Relaxed crystal structures

Li2SiTeSe2 (Cmc21), relaxed in r2SCAN+rVV10:
{"group": "Cmc2_1", "cell": {"a": 12.146, "b": 7.25, "c": 6.754}, "sites": [["Si", "4a", 0, 0.1769, 0], ["Li", "8b", 0.1778, 0.3579, 0.5453], ["Se", "8b", 0.1567, 0.3164, 0.9139], ["Te", "4a", 0, 0.1586, 0.3839]]}

K2BaSiTe4 (P-421c), relaxed in r2SCAN+rVV10:
{"group": "P-42_1c", "cell": {"a": 8.306, "c": 8.357}, "sites": [["Ba", "2a", 0, 0, 0], ["Si", "2b", 0, 0, 0.5], ["K", "4d", 0, 0.5, 0.4381], ["Te", "8e", 0.305, 0.3393, 0.173]]}

Li2MgSiTe2Se2 (Pmn21), relaxed in r2SCAN+rVV10:
{"group": "Pmn2_1", "cell": {"a": 8.174, "b": 7.374, "c": 7.01}, "sites": [["Li", "4b", 0.2551, 0.35, 0.025], ["Mg", "2a", 0, 0.8385, -0.018], ["Si", "2a", 0, 0.1812, 0.4916], ["Se", "4b", 0.2277, 0.3339, 0.3841], ["Te", "2a", 0, 0.1913, 0.8484], ["Te", "2a", 0, 0.8595, 0.3821]]}

Li2MgSiTe2Se2 (Pc), relaxed in r2SCAN+rVV10:
{"group": "Pn", "cell": {"a": 8.309, "b": 7.33, "c": 6.956, "beta": 91.01}, "sites": [["Li", "2a", 0.275, 0.3447, 0.99], ["Li", "2a", 0.7297, 0.3053, 0.0296], ["Mg", "2a", 0.0097, 0.8455, 0.0188], ["Si", "2a", -0.0092, 0.1649, 0.4971], ["Te", "2a", 0.0001, 0.1897, 0.8574], ["Se", "2a", -0.003, 0.8708, 0.3908], ["Te", "2a", 0.2305, 0.3439, 0.3838], ["Se", "2a", 0.7659, 0.318, 0.3904]]}

Li2ZnSiTe2Se2 (Pc), relaxed in r2SCAN+rVV10:
{"group": "Pn", "cell": {"a": 8.046, "b": 7.357, "c": 6.844, "beta": 90.47}, "sites": [["Li", "2a", 0.275, 0.3484, 0.992], ["Li", "2a", 0.7268, 0.3084, 0.034], ["Zn", "2a", 0.0035, 0.8506, 0.0176], ["Si", "2a", -0.011, 0.1574, 0.4994], ["Te", "2a", 0.0003, 0.1746, 0.8661], ["Se", "2a", -0.0029, 0.8688, 0.3801], ["Te", "2a", 0.2389, 0.3401, 0.3917], ["Se", "2a", 0.7565, 0.3142, 0.4]]}

Li2MgSiTe2Se2 (P1), relaxed in r2SCAN+rVV10:
{"group": "P1", "cell": {"a": 6.164, "b": 6.145, "c": 7.091, "alpha": 114.18, "beta": 116.42, "gamma": 89.84}, "sites": [["Si", "1a", 0, 0, 0], ["Li", "1a", 0.5485, 0.5004, 0.0009], ["Li", "1a", 0.7807, 0.2091, 0.5026], ["Mg", "1a", 0.277, 0.7769, 0.4996], ["Te", "1a", 0.3775, 0.344, 0.2501], ["Te", "1a", 0.113, 0.644, 0.7503], ["Se", "1a", 0.9039, 0.8894, 0.23], ["Se", "1a", 0.6749, 0.1162, 0.769]]}

Li2MgSiTe2Se2 (C2), relaxed in r2SCAN+rVV10:
{"group": "C2", "cell": {"a": 13.235, "b": 5.94, "c": 5.885, "beta": 114.67}, "sites": [["Li", "4c", 0.2489, 0, 0.2923], ["Mg", "2a", 0, 0.5068, 0], ["Si", "2b", 0, 0.9693, 0.5], ["Te", "4c", 0.1296, 0.2133, 0.8512], ["Se", "4c", 0.1148, 0.7576, 0.3828]]}

Li4CdSi2Te3Se4 (C2), relaxed in r2SCAN+rVV10:
{"group": "C2", "cell": {"a": 12.986, "b": 6.099, "c": 9.2, "beta": 97.3}, "sites": [["Cd", "2a", 0, 0.025, 0], ["Li", "4c", 0.2035, 0.5396, 0.174], ["Li", "4c", 0.1504, 0.0576, 0.4308], ["Si", "4c", 0.9228, 0.4934, 0.289], ["Te", "2b", 0, 0.7462, 0.5], ["Te", "4c", 0.8448, 0.7495, 0.0902], ["Se", "4c", 0.058, 0.2913, 0.228], ["Se", "4c", 0.789, 0.3051, 0.3588]]}

Li4CdGe2Te3Se4 (C2), relaxed in r2SCAN+rVV10:
{"group": "C2", "cell": {"a": 13.101, "b": 6.124, "c": 9.319, "beta": 97.42}, "sites": [["Cd", "2a", 0, 0.025, 0], ["Li", "4c", 0.2029, 0.5361, 0.1753], ["Li", "4c", 0.1515, 0.0585, 0.4322], ["Ge", "4c", 0.9222, 0.4947, 0.2864], ["Te", "2b", 0, 0.7544, 0.5], ["Te", "4c", 0.8425, 0.7543, 0.0829], ["Se", "4c", 0.0615, 0.2822, 0.2264], ["Se", "4c", 0.7848, 0.3001, 0.3599]]}

Li4CdGe2Te3S4 (C2), relaxed in r2SCAN+rVV10:
{"group": "C2", "cell": {"a": 12.737, "b": 5.962, "c": 9.034, "beta": 96.36}, "sites": [["Cd", "2a", 0, 0.04, 0], ["Li", "4c", 0.199, 0.5456, 0.1935], ["Li", "4c", 0.1568, 0.0718, 0.4228], ["Ge", "4c", 0.921, 0.4913, 0.2873], ["Te", "2b", 0, 0.7635, 0.5], ["Te", "4c", 0.8376, 0.7571, 0.081], ["S", "4c", 0.0569, 0.2884, 0.2265], ["S", "4c", 0.789, 0.3044, 0.3665]]}

Li4ZnGe2Te3S4 (C2), relaxed in r2SCAN+rVV10:
{"group": "C2", "cell": {"a": 12.865, "b": 5.855, "c": 8.72, "beta": 94.41}, "sites": [["Zn", "2a", 0, 0.04, 0], ["Li", "4c", 0.1998, 0.5339, 0.1975], ["Li", "4c", 0.1551, 0.0664, 0.4183], ["Ge", "4c", 0.9228, 0.4866, 0.2794], ["Te", "2b", 0, 0.7566, 0.5], ["Te", "4c", 0.8461, 0.7684, 0.072], ["S", "4c", 0.055, 0.2685, 0.2128], ["S", "4c", 0.791, 0.3022, 0.3678]]}

Li4ZnGe2Te3S4 (Cc), relaxed in r2SCAN+rVV10:
{"group": "Cc", "cell": {"a": 17.828, "b": 7.081, "c": 10.491, "beta": 92.15}, "sites": [["Zn", "4a", 0, 0.1504, 0.025], ["Li", "4a", 0.9013, 0.6418, 0.1713], ["Ge", "4a", 0.8566, 0.1486, 0.2781], ["Li", "4a", 0.7917, 0.7348, 0.4557], ["Li", "4a", 0.7056, 0.1367, 0.5979], ["Ge", "4a", 0.6393, 0.656, 0.7101], ["Li", "4a", 0.589, 0.2013, 0.8624], ["Te", "4a", 0.957, 0.808, 0.9597], ["S", "4a", 0.8947, 0.3059, 0.1068], ["S", "4a", 0.8115, 0.8628, 0.2495], ["Te", "4a", 0.7527, 0.3575, 0.3784], ["S", "4a", 0.674, 0.8149, 0.5425], ["S", "4a", 0.6072, 0.3573, 0.663], ["Te", "4a", 0.5347, 0.8428, 0.8173]]}

Li4ZnGe2Te3S4 (C2), relaxed in r2SCAN+rVV10:
{"group": "C2", "cell": {"a": 13.158, "b": 5.667, "c": 8.856, "beta": 96.32}, "sites": [["Zn", "2a", 0, 0, 0], ["Li", "4c", 0.2076, 0.4593, 0.1063], ["Li", "4c", 0.1427, 0.0751, 0.4132], ["Ge", "4c", 0.9322, 0.4987, 0.2597], ["Te", "2b", 0, 0.7584, 0.5], ["Te", "4c", 0.7787, 0.2694, 0.3266], ["S", "4c", 0.0601, 0.2651, 0.1978], ["S", "4c", 0.8725, 0.7495, 0.0749]]}
